Relaxed crystal structures

As4S3 (Pnma), relaxed in r2SCAN+D4:
{"group": "Pnma", "cell": {"a": 9.191, "b": 7.999, "c": 10.248}, "sites": [["As", "4c", 0.0182, 0.25, 0.0722], ["As", "4c", 0.1585, 0.25, 0.559], ["As", "8d", 0.1495, 0.594, 0.7816], ["S", "4c", 0.3957, 0.25, 0.614], ["S", "8d", 0.1658, 0.0389, 0.414]]}

As4Se2S3 (P21/m), relaxed in r2SCAN+D4:
{"group": "P2_1/m", "cell": {"a": 8.128, "b": 8.242, "c": 7.298, "beta": 100.58}, "sites": [["As", "2e", 0.0205, 0.25, 0.2997], ["As", "2e", 0.0479, 0.25, 0.9588], ["As", "4f", 0.3959, 0.012, 0.2612], ["S", "4f", 0.1789, 0.0355, 0.4102], ["Se", "4f", 0.2385, 0.028, 0.9493], ["S", "2e", 0.5382, 0.25, 0.3034]]}

As4Se2S3 (P21/m), relaxed in r2SCAN+rVV10:
{"group": "P2_1/m", "cell": {"a": 8.099, "b": 8.191, "c": 7.269, "beta": 100.62}, "sites": [["As", "2e", 0.0201, 0.25, 0.3012], ["As", "2e", 0.0458, 0.25, 0.9585], ["As", "4f", 0.3969, 0.01, 0.2611], ["S", "4f", 0.1795, 0.0339, 0.4117], ["Se", "4f", 0.238, 0.027, 0.9479], ["S", "2e", 0.5397, 0.25, 0.3031]]}

As4Te2S3 (P21/m), relaxed in r2SCAN+D4:
{"group": "P2_1/m", "cell": {"a": 8.28, "b": 8.623, "c": 7.425, "beta": 100.52}, "sites": [["As", "2e", 0.017, 0.25, 0.2959], ["As", "2e", 0.0344, 0.25, 0.9587], ["As", "4f", 0.3961, 0.0208, 0.2819], ["S", "4f", 0.1711, 0.044, 0.4087], ["Te", "4f", 0.2445, 0.0237, 0.94], ["S", "2e", 0.5325, 0.25, 0.3218]]}

As4O2S3 (P21/m), relaxed in r2SCAN+D4:
{"group": "P2_1/m", "cell": {"a": 7.976, "b": 8.115, "c": 6.132, "beta": 89.34}, "sites": [["As", "2e", 0.0015, 0.25, 0.3206], ["As", "2e", 0.0543, 0.25, 0.9116], ["As", "4f", 0.3293, 0.0195, 0.2503], ["O", "4f", 0.1388, 0.0802, 0.3809], ["S", "4f", 0.2344, 0.0363, 0.9009], ["S", "2e", 0.4909, 0.25, 0.2805]]}

As3PTe2S3 (P21/m), relaxed in r2SCAN+D4:
{"group": "P2_1/m", "cell": {"a": 8.295, "b": 8.586, "c": 7.356, "beta": 100.29}, "sites": [["As", "2e", 0.0181, 0.25, 0.2814], ["P", "2e", 0.053, 0.25, 0.9604], ["As", "4f", 0.3964, 0.0197, 0.2805], ["S", "4f", 0.17, 0.0443, 0.4047], ["Te", "4f", 0.2421, 0.0274, 0.937], ["S", "2e", 0.5336, 0.25, 0.3202]]}

As4TeSeS3 (P21), relaxed in r2SCAN+D4:
{"group": "P2_1", "cell": {"a": 8.222, "b": 8.428, "c": 7.374, "beta": 100.49}, "sites": [["As", "2a", 0.0185, 0.2275, 0.2977], ["As", "2a", 0.0419, 0.25, 0.9606], ["As", "2a", 0.4042, 0.0044, 0.2664], ["As", "2a", 0.3858, 0.4715, 0.2787], ["S", "2a", 0.1798, 0.0175, 0.3995], ["S", "2a", 0.1688, 0.4369, 0.4201], ["Te", "2a", 0.2478, 0.0199, 0.9246], ["Se", "2a", 0.2349, 0.4676, 0.9673], ["S", "2a", 0.5337, 0.2417, 0.3134]]}

As4TeSeS3 (P-1), relaxed in r2SCAN+D4:
{"group": "P-1", "cell": {"a": 8.233, "b": 8.405, "c": 7.363, "alpha": 89.18, "beta": 100.35, "gamma": 90.95}, "sites": [["As", "2i", 0.0194, 0.2561, 0.2978], ["As", "2i", 0.043, 0.2571, 0.959], ["As", "2i", 0.3987, 0.0253, 0.2872], ["As", "2i", 0.3918, 0.4937, 0.2562], ["S", "2i", 0.1719, 0.0462, 0.4144], ["S", "2i", 0.1774, 0.4677, 0.4049], ["Te", "2i", 0.2473, 0.0247, 0.9429], ["Se", "2i", 0.2372, 0.475, 0.9475], ["S", "2i", 0.5339, 0.2636, 0.3122]]}

SbAs3O2S3 (P21/m), relaxed in r2SCAN+D4:
{"group": "P2_1/m", "cell": {"a": 7.608, "b": 8.508, "c": 6.431, "beta": 91}, "sites": [["As", "2e", 0.0068, 0.25, 0.3681], ["Sb", "2e", 0.0085, 0.25, 0.9455], ["As", "4f", 0.347, 0.0301, 0.2669], ["O", "4f", 0.154, 0.0865, 0.4038], ["S", "4f", 0.2354, 0.0383, 0.9364], ["S", "2e", 0.5161, 0.25, 0.283]]}

As3PO2S3 (P21/m), relaxed in r2SCAN+D4:
{"group": "P2_1/m", "cell": {"a": 7.974, "b": 8.006, "c": 6.062, "beta": 89.11}, "sites": [["As", "2e", 0.0017, 0.25, 0.3089], ["P", "2e", 0.0661, 0.25, 0.9127], ["As", "4f", 0.3281, 0.0165, 0.2443], ["O", "4f", 0.1382, 0.0787, 0.3766], ["S", "4f", 0.2288, 0.0422, 0.8931], ["S", "2e", 0.4911, 0.25, 0.2772]]}

As3PTeS4 (P-1), relaxed in r2SCAN+D4:
{"group": "P-1", "cell": {"a": 8.27, "b": 8.215, "c": 7.242, "alpha": 88.88, "beta": 99.83, "gamma": 91.18}, "sites": [["As", "2i", 0.023, 0.2587, 0.2864], ["P", "2i", 0.0694, 0.2648, 0.963], ["As", "2i", 0.3992, 0.023, 0.287], ["As", "2i", 0.3879, 0.4999, 0.2424], ["S", "2i", 0.1707, 0.0444, 0.4129], ["S", "2i", 0.1808, 0.4723, 0.4038], ["Te", "2i", 0.2478, 0.0279, 0.9395], ["S", "2i", 0.2294, 0.4666, 0.955], ["S", "2i", 0.5341, 0.2687, 0.3056]]}

As3PTeS4 (P-1), relaxed in r2SCAN+rVV10:
{"group": "P-1", "cell": {"a": 8.24, "b": 8.163, "c": 7.213, "alpha": 88.77, "beta": 99.86, "gamma": 91.2}, "sites": [["As", "2i", 0.0225, 0.2585, 0.2877], ["P", "2i", 0.0679, 0.2651, 0.9626], ["As", "2i", 0.4001, 0.0208, 0.2872], ["As", "2i", 0.389, 0.5017, 0.2423], ["S", "2i", 0.1706, 0.0419, 0.4138], ["S", "2i", 0.1819, 0.4731, 0.4059], ["Te", "2i", 0.2478, 0.0272, 0.9382], ["S", "2i", 0.2289, 0.4683, 0.954], ["S", "2i", 0.5356, 0.2686, 0.3051]]}

As3PTeS4 (P21/m), relaxed in r2SCAN+D4:
{"group": "P2_1/m", "cell": {"a": 9.531, "b": 9.061, "c": 6.33, "beta": 115.91}, "sites": [["P", "2e", 0.4263, 0.25, 0.3771], ["S", "2e", 0.6161, 0.25, 0.3354], ["S", "2e", 0.454, 0.25, 0.727], ["S", "4f", 0.2962, 0.0598, 0.2239], ["As", "2e", 0.2058, 0.25, 0.658], ["As", "4f", 0.1092, 0.0486, 0.3527], ["Te", "2e", 0.9061, 0.25, 0.104]]}
